Relaxed point defects in AgTeO3 (P21/c)

Each is one defect in a periodic cell, named by the atoms that it adds and removes. Nearby atoms may have rearranged, and its site needn't be the most stable one. Unless it was free, the lattice is the bulk crystal's, which may come from another functional.

O in place of one Te atom (Ag16O49Te15, charge -2, atomic moments summing to 1.7 μB), loosely relaxed in r2SCAN:
80
Lattice="6.5156 -6.9584 0.0153 6.5156 6.9584 0.0153 -0.2012 0 13.3142" pbc="T T T"
O 10.914 -2.2 0.236
O 4.276 -2.228 0.265
O 4.28 0.555 0.49
O 10.837 0.563 0.524
Ag 6.459 -2.364 0.832
Ag 6.45 4.727 1.048
Te 9.789 -0.982 1.227
Te 3.207 -0.935 1.256
O 8.545 -2.296 1.753
O 7.042 -4.466 1.921
Te 8.905 2.348 1.924
Te 2.39 2.402 1.935
O 7.049 2.42 1.888
O 8.526 4.669 1.85
O 8.695 0.347 2.171
O 2.151 0.387 2.215
Ag 6.347 0.221 2.447
Ag 6.212 -6.511 2.547
O 11.012 -1.087 2.667
O 4.476 -1.019 2.668
O 8.528 -4.383 4.015
Ag 6.635 -3.072 4.051
O 8.516 2.418 4.05
Ag 6.661 3.793 4.073
O 4.279 -3.066 4.524
O 4.309 3.787 4.626
Te 4.058 -1.029 4.834
O 5.922 -0.995 4.849
O 5.927 5.872 4.82
Te 10.582 -1.225 4.881
O 4.441 1.178 4.972
O 10.969 1.217 4.953
Ag 6.548 -5.659 5.516
Te 9.767 2.561 5.494
Te 3.132 2.45 5.561
Ag 6.548 1.339 5.694
O 8.652 4.046 6.222
O 8.648 -2.911 6.255
O 2.01 1.175 6.284
O 8.655 1.291 6.46
O 10.803 -1.388 6.89
O 4.228 -1.285 6.889
O 4.215 -4.009 7.137
Ag 6.661 5.661 7.101
O 4.151 2.842 7.202
Ag 6.412 -1.066 7.364
Te 9.623 -2.594 7.949
Te 3.122 -2.526 7.916
O 8.499 -1.066 8.292
O 1.868 -1.302 8.48
O 6.976 1.021 8.554
Te 8.844 1.039 8.576
O 6.384 -6.478 8.822
O 8.616 3.056 8.847
Ag 6.276 3.242 8.948
O 5.61 -5.511 8.953
O 8.572 -3.652 9.036
Ag 6.518 -3.172 9.215
O 4.402 -2.467 9.342
O 4.467 4.587 9.286
Ag 6.346 -0.153 10.615
O 8.439 0.942 10.704
Ag 7.122 6.091 10.738
O 1.781 1.025 10.8
O 4.144 -0.405 11.239
O 10.814 -0.386 11.239
Te 10.588 -2.397 11.382
Te 3.947 -2.406 11.48
O 5.918 4.388 11.462
O 4.329 -4.657 11.635
O 5.804 -2.415 11.577
O 4.357 2.247 11.625
Ag 6.627 -4.645 11.807
Te 9.684 0.902 12.136
Te 3.066 0.96 12.128
Ag 6.391 2.16 12.512
O 2.002 -0.588 12.941
O 8.615 -0.615 12.877
O 8.526 2.118 13.142
O 2.041 2.23 13.17

O in place of one Te atom (Ag16O49Te15, charge -4), loosely relaxed in r2SCAN:
80
Lattice="6.5156 -6.9584 0.0153 6.5156 6.9584 0.0153 -0.2012 0 13.3142" pbc="T T T"
O 4.279 -2.217 0.282
O 10.858 -2.19 0.263
O 4.273 0.581 0.496
O 10.839 0.581 0.541
Ag 6.496 -2.343 0.751
Ag 6.441 4.801 1.007
Te 3.224 -0.928 1.236
Te 9.763 -0.94 1.242
O 8.522 -2.243 1.8
O 8.509 4.698 1.833
O 7.021 -4.45 1.94
Te 2.365 2.389 1.905
O 7.036 2.453 1.906
Te 8.893 2.431 1.96
O 2.136 0.397 2.188
O 8.711 0.401 2.217
Ag 6.473 0.063 2.549
Ag 6.198 -6.481 2.621
O 11 -1.074 2.667
O 4.456 -0.971 2.676
O 8.512 -4.421 4.022
Ag 6.668 -3.046 4.091
O 8.477 2.497 4.086
Ag 6.452 3.377 4.304
O 4.289 -3.014 4.509
O 4.267 3.795 4.597
O 5.965 -0.932 4.794
O 5.924 5.885 4.773
Te 10.587 -1.203 4.873
Te 4.105 -0.999 4.858
O 10.943 1.285 4.905
O 4.454 1.218 4.97
Te 9.758 2.626 5.511
Ag 6.485 -5.612 5.631
Te 3.11 2.437 5.559
O 8.621 -2.946 6.259
O 2.014 1.153 6.315
Ag 6.36 1.154 6.29
O 8.677 4.133 6.26
O 8.71 1.343 6.525
O 10.795 -1.451 6.854
O 4.354 -1.229 6.908
Ag 6.777 5.748 6.958
O 4.27 -3.894 7.112
O 4.134 2.822 7.19
Te 9.632 -2.586 7.945
Te 3.204 -2.434 7.948
Ag 6.391 -1.487 8.024
O 8.568 -1.029 8.307
Ag 6.722 -4.499 8.371
O 7.021 1.1 8.542
O 11.672 1.079 8.453
O 2.033 -1.183 8.567
Te 8.923 1.077 8.598
O 12.665 0.061 8.704
O 8.704 3.126 8.873
O 8.506 -3.579 9.02
Ag 6.475 3.576 8.985
O 4.525 -2.382 9.345
O 4.445 4.5 9.317
Ag 6.213 0.241 10.576
Ag 7.031 6.122 10.555
O 8.41 1.015 10.751
O 1.829 1.054 10.752
Ag 6.83 -4.364 11.172
O 4.176 -0.378 11.257
O 10.752 -0.387 11.262
Te 4.036 -2.417 11.395
Te 10.557 -2.381 11.408
O 5.883 4.421 11.542
O 4.355 -4.655 11.622
O 5.87 -2.416 11.628
O 4.348 2.261 11.662
Te 3.047 0.968 12.135
Te 9.681 0.951 12.159
Ag 6.334 2.233 12.717
O 2.001 -0.576 12.925
O 8.569 -0.551 12.925
O 2.008 2.23 13.175
O 8.544 2.189 13.19

O in place of one Te atom (Ag16O49Te15, charge -6), loosely relaxed in r2SCAN:
80
Lattice="6.5156 -6.9584 0.0153 6.5156 6.9584 0.0153 -0.2012 0 13.3142" pbc="T T T"
O 4.407 4.687 0.144
O 4.227 -2.232 0.222
O 4.293 0.556 0.454
O 10.863 0.638 0.488
Ag 6.28 -2.453 0.876
Ag 6.501 4.78 0.888
Te 3.202 -0.919 1.232
Te 9.766 -1.06 1.274
O 8.336 -2.49 1.482
Te 2.333 2.475 1.799
O 8.522 4.731 1.85
O 6.985 -4.584 1.904
Te 8.821 2.354 1.933
O 6.975 2.564 1.88
O 2.205 0.405 2.182
O 8.49 0.462 2.197
Ag 6.333 0.156 2.356
Ag 6.232 -6.501 2.468
O 4.484 -1 2.633
O 11.627 -1.278 2.949
O 8.558 -4.268 3.967
Ag 6.686 -2.994 4.148
O 8.523 2.481 4.075
Ag 6.656 3.644 4.326
O 4.293 -2.968 4.498
O 4.371 3.803 4.621
Te 10.864 -1.177 4.76
Te 4.102 -0.931 4.845
O 5.958 -0.896 4.816
O 4.465 1.238 4.923
O 11.04 1.352 4.872
O 6.143 5.828 5.249
Te 3.148 2.51 5.513
Te 9.807 2.639 5.481
Ag 6.567 -5.591 5.553
Ag 6.429 1.203 6.148
O 8.609 -2.924 6.239
O 2.059 1.186 6.217
O 8.675 4.124 6.232
O 8.766 1.344 6.478
O 10.692 -1.368 6.938
O 4.273 -1.16 6.89
O 4.294 -3.839 7.077
O 4.132 2.845 7.166
Ag 6.557 6.013 7.438
Te 9.613 -2.555 7.936
Te 3.154 -2.421 7.906
Ag 6.572 -4.179 8.16
Ag 6.25 -1.212 8.28
O 8.503 -1.029 8.418
O 7.009 1.121 8.484
O 2.018 -1.166 8.588
Te 8.903 1.049 8.571
O 11.553 1.299 8.709
O 8.703 3.134 8.848
O 6.229 -6.412 9.048
O 8.485 -3.606 8.957
Ag 6.405 3.433 8.969
O 4.487 -2.363 9.303
O 4.43 4.486 9.309
Ag 7.06 6.036 10.582
O 1.911 0.976 10.679
O 8.425 0.955 10.745
Ag 6.698 -4.587 11.009
Ag 6.642 -0.365 11.115
O 4.249 -0.418 11.257
O 10.773 -0.416 11.252
Te 3.991 -2.428 11.359
Te 10.561 -2.42 11.42
O 5.901 4.357 11.469
O 4.296 -4.639 11.557
O 5.842 -2.501 11.563
O 4.368 2.238 11.629
Te 3.081 0.93 12.089
Te 9.708 0.919 12.168
Ag 6.365 2.174 12.565
O 2.006 -0.584 12.896
O 8.611 -0.596 12.912
O 8.499 2.142 13.139
O 2.002 2.197 13.085

O in place of one Te atom (Ag16O49Te15, charge -8), loosely relaxed in r2SCAN:
80
Lattice="6.5156 -6.9584 0.0153 6.5156 6.9584 0.0153 -0.2012 0 13.3142" pbc="T T T"
O 10.563 -2.277 0.185
O 4.262 -2.373 0.258
O 10.822 0.537 0.424
O 4.329 0.656 0.473
Ag 6.451 -2.153 0.787
Ag 6.075 4.459 1.036
Te 3.103 -1.055 1.325
Te 9.723 -0.975 1.265
O 8.229 4.51 1.559
O 6.845 -4.363 1.795
O 6.989 2.326 1.837
O 8.398 -2.161 1.862
Te 2.161 2.338 1.894
Te 8.847 2.477 1.914
O 1.782 0.438 2.095
O 8.768 0.448 2.199
Ag 6.29 0.372 2.433
O 11.036 -1.099 2.555
Ag 6.133 -6.508 2.954
O 5.057 -1.211 3.063
O 8.358 -4.5 3.971
O 8.479 2.786 3.976
Ag 6.468 3.842 4.085
Ag 6.372 -3.602 4.182
O 4.202 1.202 4.313
O 4.197 3.881 4.493
O 4.35 -3.001 4.692
O 10.872 1.4 4.656
Te 4.323 -0.926 4.814
O 5.874 5.871 4.912
Te 10.505 -0.969 5.292
O 6.075 -0.682 5.389
Te 3.24 2.487 5.361
Te 9.697 2.605 5.492
Ag 6.395 1.684 5.994
Ag 6.319 -5.79 6.07
O 8.57 -3.014 6.079
O 8.584 1.289 6.26
O 8.654 4.067 6.312
O 2.062 1.266 6.359
O 9.475 -2.077 6.721
O 4.419 2.359 6.809
O 11.014 -0.214 6.946
O 4.193 -4.131 7.146
O 4.276 -1.37 7.157
Ag 6.712 -1.318 7.42
Ag 6.297 5.716 7.836
Te 3.159 -2.617 8.007
O 6.968 -5.967 8.519
O 6.862 1.148 8.495
Te 2.3 1.279 8.492
O 1.981 -1.283 8.614
Te 8.705 0.825 8.728
Ag 5.963 3.038 8.823
O 8.571 -3.896 8.944
O 8.628 3.07 8.941
Ag 6.461 -3.512 9.12
O 8.18 -0.98 9.103
O 4.685 4.645 9.296
O 4.468 -2.67 9.452
Ag 6.324 -0.524 10.392
Ag 7.099 5.931 10.645
O 1.926 0.836 10.719
O 8.335 1.149 10.745
Te 10.558 -2.361 11.069
O 10.623 -0.336 11.094
O 4.239 -0.509 11.284
O 4.332 2.176 11.42
Te 3.971 -2.562 11.542
O 4.324 -4.73 11.58
Ag 6.589 -4.919 11.673
O 5.834 -2.599 11.664
O 5.812 4.517 11.712
Te 3.169 0.887 12.162
Te 9.599 0.908 12.152
Ag 6.437 2.223 12.22
O 2.076 -0.643 12.911
O 8.462 -0.49 12.912
O 1.951 2.113 13.024
O 8.54 2.23 13.094

O in place of one Te atom (Ag16O49Te15, charge +1, atomic moments summing to 0.9 μB), loosely relaxed in r2SCAN:
80
Lattice="6.5156 -6.9584 0.0153 6.5156 6.9584 0.0153 -0.2012 0 13.3142" pbc="T T T"
O 4.282 -2.261 0.321
O 10.915 -2.185 0.314
O 4.241 0.531 0.532
O 10.807 0.578 0.569
Ag 6.515 -2.237 0.776
Ag 6.392 4.673 1.213
Te 3.176 -0.971 1.282
Te 9.757 -0.964 1.285
O 8.549 -2.312 1.804
Te 2.388 2.352 1.924
O 7.005 2.405 1.877
O 8.493 4.647 1.889
O 7.037 -4.428 2.008
Te 8.86 2.34 1.961
Ag 6.1 -6.454 2.206
O 8.639 0.336 2.217
O 2.078 0.372 2.188
Ag 6.298 0.221 2.454
O 4.419 -1.022 2.724
O 11.009 -1.015 2.728
Ag 6.598 -2.842 3.681
O 8.561 -4.504 4.102
O 8.443 2.449 4.102
Ag 6.842 4.044 4.273
O 4.249 -3.095 4.561
O 4.366 3.86 4.674
Ag 6.634 -5.615 4.863
Te 4.033 -1.109 4.865
Te 10.62 -1.085 4.925
O 5.903 -1.044 4.883
O 10.902 1.194 4.936
O 5.956 5.985 4.938
O 4.443 1.182 5.048
Ag 6.593 1.296 5.534
Te 9.726 2.54 5.535
Te 3.255 2.555 5.552
O 8.617 -2.976 6.295
O 2.016 1.083 6.267
O 8.633 4.039 6.276
O 8.617 1.279 6.499
O 10.796 -1.395 6.977
O 4.209 -1.325 6.953
O 4.177 -4.058 7.189
O 4.063 2.816 7.314
Ag 6.338 -0.979 7.397
O 6.793 -5.985 7.728
O 1.528 1.229 7.694
Ag 6.392 5.551 7.659
Te 3.084 -2.567 7.964
Te 9.548 -2.561 7.994
O 8.407 -1.033 8.215
O 1.853 -1.295 8.538
O 6.919 1.013 8.603
Te 8.794 1.06 8.617
O 8.553 3.052 8.905
O 8.433 -3.544 9.119
Ag 6.405 -3.114 9.098
Ag 6.03 2.981 9.124
O 4.378 -2.537 9.396
O 4.375 4.556 9.351
O 8.399 0.89 10.739
Ag 7.169 5.987 10.686
Ag 6.28 -0.008 10.828
O 1.692 0.989 10.847
O 4.117 -0.46 11.259
O 10.807 -0.383 11.288
Ag 6.881 -4.379 11.476
Te 10.563 -2.356 11.476
O 5.894 4.372 11.481
O 4.328 -4.676 11.629
Te 3.926 -2.519 11.555
O 4.304 2.204 11.644
O 5.807 -2.482 11.65
Te 3.048 0.897 12.159
Te 9.657 0.908 12.171
Ag 6.33 2.241 12.623
O 1.991 -0.637 12.943
O 8.602 -0.629 12.922
O 8.513 2.131 13.162
O 1.985 2.183 13.191

O in place of one Te atom (Ag16O49Te15, charge -1, atomic moments summing to 2.7 μB), loosely relaxed in r2SCAN:
80
Lattice="6.5156 -6.9584 0.0153 6.5156 6.9584 0.0153 -0.2012 0 13.3142" pbc="T T T"
O 10.925 -2.195 0.24
O 4.301 -2.225 0.298
O 4.283 0.556 0.504
O 10.857 0.563 0.529
Ag 6.423 -2.279 1.009
Ag 6.447 4.739 1.083
Te 9.797 -0.974 1.233
Te 3.202 -0.929 1.272
O 8.551 -2.292 1.758
O 7.024 -4.455 1.893
Te 8.926 2.347 1.934
Te 2.363 2.415 1.925
O 7.067 2.421 1.877
O 8.529 4.67 1.853
O 2.137 0.394 2.207
O 8.708 0.354 2.176
Ag 6.175 -6.474 2.513
Ag 6.325 0.3 2.537
O 11.021 -1.087 2.673
O 4.466 -1.008 2.693
O 8.526 -4.373 3.977
Ag 6.659 -3.057 4.112
O 8.514 2.433 4.059
Ag 6.652 3.792 4.063
O 4.292 -3.069 4.546
O 4.306 3.783 4.628
Te 4.055 -1.037 4.839
O 5.924 5.866 4.843
Te 10.578 -1.225 4.884
O 5.92 -0.986 4.865
O 4.44 1.174 4.958
O 10.96 1.211 4.96
Ag 6.537 -5.662 5.483
Te 3.128 2.441 5.534
Te 9.765 2.56 5.502
Ag 6.549 1.346 5.672
O 8.628 -2.929 6.224
O 1.992 1.157 6.226
O 8.665 4.055 6.246
O 8.64 1.306 6.473
O 10.778 -1.408 6.894
O 4.243 -1.297 6.922
Ag 6.714 5.655 7.055
O 4.217 -4.024 7.156
O 4.101 2.82 7.205
Ag 6.38 -1.003 7.395
Te 9.584 -2.602 7.928
Te 3.131 -2.542 7.938
O 8.446 -1.087 8.274
O 1.883 -1.309 8.511
O 6.955 1.027 8.575
Te 8.822 1.046 8.589
O 6.264 -6.652 8.836
O 5.552 -5.636 8.909
O 8.609 3.049 8.864
Ag 6.227 3.222 8.934
O 8.478 -3.686 8.967
Ag 6.446 -3.216 9.009
O 4.399 4.544 9.289
O 4.424 -2.527 9.363
Ag 6.33 -0.044 10.747
O 8.451 0.943 10.716
Ag 7.217 6.002 10.711
O 1.737 1.022 10.83
O 4.136 -0.443 11.232
O 10.829 -0.389 11.238
Te 10.588 -2.378 11.395
O 5.919 4.374 11.432
Ag 6.961 -4.312 11.482
Te 3.984 -2.489 11.535
O 4.384 -4.665 11.623
O 5.853 -2.436 11.626
O 4.362 2.218 11.602
Te 3.094 0.932 12.139
Te 9.712 0.914 12.143
Ag 6.395 2.233 12.57
O 2.016 -0.594 12.936
O 8.632 -0.602 12.88
O 8.573 2.148 13.142
O 2.047 2.236 13.124

O in place of one Te atom (Ag16O49Te15, charge -3, atomic moments summing to 0.9 μB), loosely relaxed in r2SCAN:
80
Lattice="6.5156 -6.9584 0.0153 6.5156 6.9584 0.0153 -0.2012 0 13.3142" pbc="T T T"
O 4.279 -2.216 0.26
O 10.885 -2.184 0.257
O 4.276 0.574 0.487
O 10.851 0.591 0.532
Ag 6.506 -2.338 0.747
Ag 6.44 4.792 1.036
Te 3.22 -0.933 1.232
Te 9.791 -0.936 1.24
O 8.548 -2.248 1.791
O 8.513 4.684 1.819
O 7.037 -4.432 1.94
Te 2.383 2.395 1.909
O 7.048 2.425 1.892
Te 8.908 2.414 1.947
O 2.134 0.394 2.178
O 8.728 0.391 2.218
Ag 6.191 -6.46 2.57
Ag 6.503 0.026 2.569
O 11.03 -1.065 2.666
O 4.454 -0.991 2.671
O 8.508 -4.413 4.027
Ag 6.68 -2.99 4.004
O 8.489 2.487 4.073
Ag 6.386 3.242 4.192
O 4.286 -3.042 4.53
O 4.282 3.8 4.611
Te 4.094 -1.023 4.845
O 5.953 -0.945 4.801
O 5.952 5.896 4.824
Te 10.62 -1.191 4.886
O 10.949 1.269 4.933
O 4.438 1.205 4.978
Ag 6.507 -5.548 5.55
Te 9.747 2.6 5.512
Te 3.107 2.447 5.56
O 8.631 -2.924 6.267
O 1.983 1.185 6.326
Ag 6.322 1.165 6.288
O 8.687 4.106 6.261
O 8.686 1.331 6.508
O 10.806 -1.412 6.879
O 4.326 -1.255 6.907
Ag 6.867 5.832 6.927
O 4.251 -3.952 7.133
O 4.137 2.834 7.184
Te 3.188 -2.468 7.942
Te 9.647 -2.567 7.952
Ag 6.352 -1.433 8.001
Ag 6.749 -4.412 8.288
O 8.529 -1.037 8.307
O 1.958 -1.22 8.488
O 11.784 1.032 8.623
O 6.984 1.103 8.552
Te 8.866 1.065 8.601
O 12.545 -0.07 8.785
O 8.69 3.118 8.89
O 8.544 -3.583 9.026
Ag 6.5 3.611 9.082
O 4.491 -2.384 9.335
O 4.451 4.509 9.327
Ag 6.203 0.214 10.629
O 8.403 0.988 10.743
Ag 7.043 6.185 10.691
O 1.813 1.068 10.76
Ag 6.909 -4.241 11.165
O 4.144 -0.377 11.239
O 10.762 -0.38 11.253
Te 4.014 -2.424 11.418
Te 10.555 -2.38 11.403
O 5.885 4.419 11.511
O 4.338 -4.652 11.595
O 5.855 -2.378 11.605
O 4.345 2.264 11.653
Te 3.047 0.972 12.137
Te 9.677 0.946 12.153
Ag 6.319 2.224 12.729
O 2 -0.576 12.916
O 8.585 -0.56 12.921
O 2.022 2.239 13.179
O 8.549 2.182 13.178

O in place of one Te atom (Ag16O49Te15, charge -5, atomic moments summing to 0.9 μB), loosely relaxed in r2SCAN:
80
Lattice="6.5156 -6.9584 0.0153 6.5156 6.9584 0.0153 -0.2012 0 13.3142" pbc="T T T"
O 4.452 4.713 0.106
O 4.248 -2.224 0.23
O 4.32 0.564 0.463
O 10.883 0.676 0.459
Ag 6.296 -2.452 0.907
Ag 6.517 4.807 0.898
Te 9.787 -1.042 1.241
Te 3.22 -0.908 1.244
O 8.364 -2.479 1.499
Te 2.344 2.484 1.823
O 8.535 4.731 1.828
O 6.996 -4.583 1.894
Te 8.844 2.353 1.922
O 6.995 2.564 1.871
O 2.213 0.406 2.186
O 8.504 0.462 2.182
Ag 6.233 -6.511 2.443
Ag 6.36 0.129 2.41
O 4.486 -1.009 2.66
O 11.597 -1.288 2.931
O 8.525 -4.295 3.987
Ag 6.72 -2.934 4.139
O 8.522 2.492 4.065
Ag 6.565 3.563 4.189
O 4.298 -2.994 4.546
O 4.337 3.791 4.619
Te 10.835 -1.188 4.744
Te 4.079 -0.967 4.868
O 5.933 -0.911 4.863
O 11.015 1.32 4.883
O 4.426 1.215 4.951
O 6.121 5.832 5.209
Ag 6.56 -5.61 5.485
Te 3.122 2.497 5.529
Te 9.785 2.608 5.485
Ag 6.417 1.245 6.103
O 8.591 -2.924 6.252
O 2.013 1.198 6.256
O 8.668 4.084 6.256
O 8.724 1.319 6.462
O 10.686 -1.35 6.935
O 4.234 -1.215 6.928
O 4.27 -3.917 7.118
O 4.121 2.85 7.167
Ag 6.638 5.809 7.337
Te 3.128 -2.478 7.933
Te 9.609 -2.548 7.931
Ag 6.603 -4.102 8.027
Ag 6.193 -1.186 8.307
O 8.452 -1.043 8.388
O 6.979 1.099 8.483
O 1.936 -1.253 8.597
Te 8.857 1.013 8.565
O 5.261 -5.7 8.819
O 8.687 3.081 8.871
O 8.5 -3.606 8.971
O 12.645 0.24 8.992
Ag 6.367 3.352 9.039
O 4.457 -2.396 9.316
O 4.431 4.518 9.287
O 1.892 1.031 10.707
O 8.439 0.951 10.717
Ag 7.059 6.196 10.849
Ag 6.934 -4.286 10.998
Ag 6.579 -0.248 11.138
O 4.231 -0.395 11.241
O 10.8 -0.38 11.227
Te 3.985 -2.437 11.392
Te 10.569 -2.384 11.39
O 5.913 4.385 11.383
O 4.303 -4.61 11.507
O 5.84 -2.446 11.565
O 4.383 2.26 11.61
Te 9.722 0.946 12.149
Te 3.11 0.957 12.102
Ag 6.365 2.245 12.594
O 2.029 -0.554 12.898
O 8.634 -0.582 12.877
O 2.052 2.232 13.098
O 8.511 2.16 13.119

One Ag vacancy (Ag15O48Te16, net moment 0.9 μB), relaxed in r2SCAN:
79
Lattice="6.5156 -6.9584 0.0153 6.5156 6.9584 0.0153 12.83 0 13.3447" pbc="T T T"
O 4.324 -2.187 0.206
O 10.873 -2.187 0.222
O 4.291 0.588 0.471
O 10.829 0.581 0.463
Ag 6.567 4.847 0.649
Ag 6.528 -2.137 0.7
Te 3.273 -0.923 1.224
Te 9.801 -0.928 1.219
O 6.979 2.5 1.703
O 6.939 -4.414 1.798
O 8.527 -2.222 1.767
O 8.522 4.747 1.818
Te 8.815 2.434 1.928
Te 8.784 -4.511 1.988
O 8.68 -6.567 2.199
O 8.707 0.403 2.165
O 4.518 -1.046 2.65
O 11.009 -1.058 2.683
Ag 6.981 -0.341 3.253
Ag 13.568 -0.463 3.362
Ag 12.317 -3.939 3.464
Ag 12.275 2.073 3.545
O 8.268 -4.604 4.038
O 8.296 2.452 3.971
O 10.567 -3.129 4.508
O 10.66 3.818 4.473
Te 10.53 5.824 4.723
Te 10.488 -1.101 4.751
O 10.751 1.217 4.827
O 10.769 -5.732 4.936
O 5.841 -0.997 4.945
O 12.333 -1.075 4.962
Te 9.533 2.541 5.426
Te 9.478 -4.463 5.49
Ag 12.77 -5.615 5.964
O 15.007 -2.907 6.19
O 14.998 4.048 6.227
O 8.449 1.281 6.416
O 14.959 1.249 6.527
O 10.58 -1.286 6.878
O 17.119 -1.315 6.873
O 10.543 2.884 7.098
O 17.068 2.891 7.135
Ag 12.776 -1.085 7.379
Ag 12.743 5.65 7.545
Te 16.012 -2.551 7.853
Te 16.01 4.403 7.879
O 14.789 -1.234 8.407
O 14.798 5.737 8.446
Te 15.171 -5.896 8.572
O 19.83 1.001 8.563
Te 15.157 1.099 8.551
O 13.301 0.939 8.65
O 14.954 -3.882 8.814
O 14.912 3.084 8.809
Ag 12.694 -3.624 9.078
Ag 12.415 2.947 9.074
O 17.283 -2.465 9.285
O 17.27 4.475 9.31
Ag 19.442 -0.294 10.709
O 21.364 1.007 10.711
Ag 13.041 -0.383 10.804
O 14.808 1.084 10.787
O 17.124 -0.384 11.199
O 17.169 6.55 11.183
Te 16.951 -2.389 11.443
Te 16.954 4.543 11.442
O 18.813 4.469 11.445
O 17.341 -4.706 11.548
O 18.804 -2.446 11.452
O 17.327 2.266 11.618
Te 22.634 0.931 12.143
Te 16.081 0.959 12.173
Ag 19.424 -4.706 12.414
Ag 19.397 2.186 12.478
O 15.037 -0.571 12.941
O 21.581 -0.578 12.92
O 21.553 2.195 13.121
O 15.016 2.218 13.196
